Relaxed structures: I4/mmm Li2CN2(101) on P4mm BaTiO3(110)

4 cells of Li2CN2(101) on 3 of BaTiO3(110), with [010] along [1-11]; the film is strained by +4.2% and −4.8% in the plane and −0.4% along its normal. The learned potential PET-MAD placed the film on the substrate, for up to three pairs of terminations. DFT then relaxed up to 6 Å on each side of the interface, with the rest of the substrate held and the rest of the film rigid, and the same atoms of each slab alone.

The strained slab of I4/mmm Li2CN2(101) alone (24 C, 48 Li and 48 N atoms), relaxed in r2SCAN+rVV10:
120
Lattice="4.0379 5.6231 0 -8.0758 5.6231 0 0 0 32" pbc="T T F"
Li 0.778 1.627 6.97
Li -4.27 3.033 6.97
Li 2.797 4.439 6.97
Li -2.251 5.844 6.97
N -2.589 3.954 7.356
N -7.636 5.36 7.356
N -0.57 6.766 7.356
N -5.617 8.172 7.356
C -1.613 3.295 7.691
C -6.66 4.701 7.691
C 0.406 6.107 7.691
C -4.641 7.513 7.691
N -0.634 2.635 8.041
N -5.681 4.041 8.041
N 1.385 5.447 8.041
N -3.662 6.853 8.041
Li -0.903 0.695 8.541
Li 1.116 3.507 8.541
Li -3.931 4.913 8.541
Li -1.912 7.724 8.541
Li -0.662 2.655 10.139
Li -5.709 4.061 10.139
Li 1.357 5.466 10.139
Li -3.69 6.872 10.139
N -0.896 0.689 10.597
N 1.123 3.501 10.597
N -3.924 4.907 10.597
N -1.905 7.718 10.597
C -2.962 4.261 11.003
C -8.009 5.667 11.003
C -0.943 7.072 11.003
C -5.99 8.478 11.003
N -1.998 3.612 11.403
N -7.045 5.018 11.403
N 0.021 6.424 11.403
N -5.026 7.83 11.403
Li -2.232 1.639 11.832
Li -0.213 4.451 11.832
Li -5.261 5.856 11.832
Li -3.242 8.668 11.832
Li -1.882 3.536 13.475
Li -6.93 4.942 13.475
Li 0.136 6.347 13.475
Li -4.911 7.753 13.475
N -2.052 1.587 13.881
N -0.033 4.399 13.881
N -5.081 5.804 13.881
N -3.062 8.616 13.881
C -1.14 0.893 14.325
C 0.879 3.704 14.325
C -4.168 5.11 14.325
C -2.149 7.922 14.325
N -0.226 0.198 14.77
N 1.793 3.01 14.77
N -3.255 4.416 14.77
N -1.236 7.227 14.77
Li -3.426 2.471 15.176
Li -1.407 5.282 15.176
Li -6.455 6.688 15.176
Li -4.436 9.499 15.176
Li -0.048 0.15 16.818
Li 1.971 2.961 16.818
Li -3.077 4.367 16.818
Li -1.058 7.179 16.818
N -3.247 2.419 17.224
N -1.228 5.23 17.224
N -6.275 6.636 17.224
N -4.256 9.447 17.224
C -2.334 1.724 17.669
C -0.315 4.536 17.669
C -5.362 5.942 17.669
C -3.343 8.753 17.669
N -1.42 1.03 18.114
N 0.599 3.841 18.114
N -4.449 5.247 18.114
N -2.43 8.059 18.114
Li 0.427 1.896 18.519
Li -4.62 3.302 18.519
Li 2.446 4.708 18.519
Li -2.602 6.114 18.519
Li -1.242 0.981 20.162
Li 0.777 3.793 20.162
Li -4.271 5.199 20.162
Li -2.252 8.01 20.162
N 0.607 1.844 20.568
N -4.441 3.25 20.568
N 2.626 4.656 20.568
N -2.422 6.061 20.568
C -3.496 2.589 20.984
C -1.477 5.4 20.984
C -6.524 6.806 20.984
C -4.505 9.618 20.984
N -2.549 1.933 21.403
N -0.53 4.744 21.403
N -5.577 6.15 21.403
N -3.558 8.962 21.403
Li -0.751 2.771 21.865
Li -5.799 4.177 21.865
Li 1.268 5.583 21.865
Li -3.78 6.989 21.865
Li -2.525 1.916 23.469
Li -0.506 4.728 23.469
Li -5.554 6.133 23.469
Li -3.535 8.945 23.469
N -0.763 2.779 23.952
N -5.811 4.185 23.952
N 1.256 5.591 23.952
N -3.792 6.997 23.952
C 0.209 2.121 24.323
C -4.839 3.527 24.323
C 2.228 4.933 24.323
C -2.82 6.339 24.323
N -3.869 2.872 24.675
N -1.85 5.684 24.675
N -6.898 7.09 24.675
N -4.879 9.901 24.675
Li -2.174 3.782 25.064
Li -7.221 5.188 25.064
Li -0.155 6.593 25.064
Li -5.202 7.999 25.064
